Computed properties of Zn2Hf2BiSb (Imma)

Zn2Hf2BiSb was built from MgHfBi (P4/nmm; itself a constructed crystal) by replacing Mg by Zn, then replacing 50% of the Bi by Sb in an ordered pattern.

Method
The DFT code relaxed the cell in r2SCAN, with the DFT code's soft PAW datasets, plane waves to 500 eV, Gaussian smearing of 0.1 eV. A copy was also relaxed with the hybrid HSE06 and PBEsol.

Computing times, on virtual CPUs of a shared Intel Xeon server
Method | k-points | One run
r2SCAN | 6×6×6 | 3.1 min on 4 CPUs
PBEsol | 6×6×6 | 3.7 min on 2 CPUs
r2SCAN+D3(BJ) | 6×6×6 | 3.1 min on 2 CPUs
HSE06 | 6×6×6 | 3.4 min on 16 CPUs
HISS | 6×6×6 | 4 min on 16 CPUs
One run is the wall time to compute the 12-atom cell from scratch, at fixed geometry with those k-points, plus any analysis of its bands, orbitals and charges, which differs between methods.

HSE06 tends to make a metal's bands too wide and its moments too large, so a GGA is often nearer to measurement. The density of states is a broadened average over interpolated bands, and can be 20% or more from the value at the Fermi level itself.

Structure
The crystal is orthorhombic (Imma). Its primitive cell in extended XYZ format, in Å:
12
Lattice="-4.3349 4.3349 0 -4.3345 -4.3345 0 4.3347 -0.0002 6.913" pbc="T T T"
Zn -6.502 0 2.013
Zn -2.167 0 1.91
Zn 0 2.167 5.003
Zn 0 -2.167 4.9
Hf -0.001 -0.001 0
Hf -4.334 0.001 0
Hf -2.166 -2.166 0
Hf -2.168 2.167 0
Sb 2.167 0 4.793
Sb -4.335 2.168 2.12
Bi -2.167 0 4.705
Bi -4.335 -2.167 2.208

Properties
Formation energy (eV/atom): r2SCAN gives −0.288, HSE06 gives −0.313, PBEsol gives −0.276
Volume per atom (Å³): r2SCAN gives 21.65, HSE06 gives 21.81, PBEsol gives 21.07
Density of states within 0.4 eV of E_F (states/eV per atom): r2SCAN gives 0.38, HSE06 gives 0.33, PBEsol gives 0.41

It has no band gap in r2SCAN, and the states at the Fermi level are mainly Hf d. It has none in HSE06 or HISS either.

Stability
At 0 K, r2SCAN finds no imaginary vibration at the zone centre. Its r2SCAN energy of mixing from ZnHfBi and ZnHfSb in the P4/nmm structure is +6 meV/atom.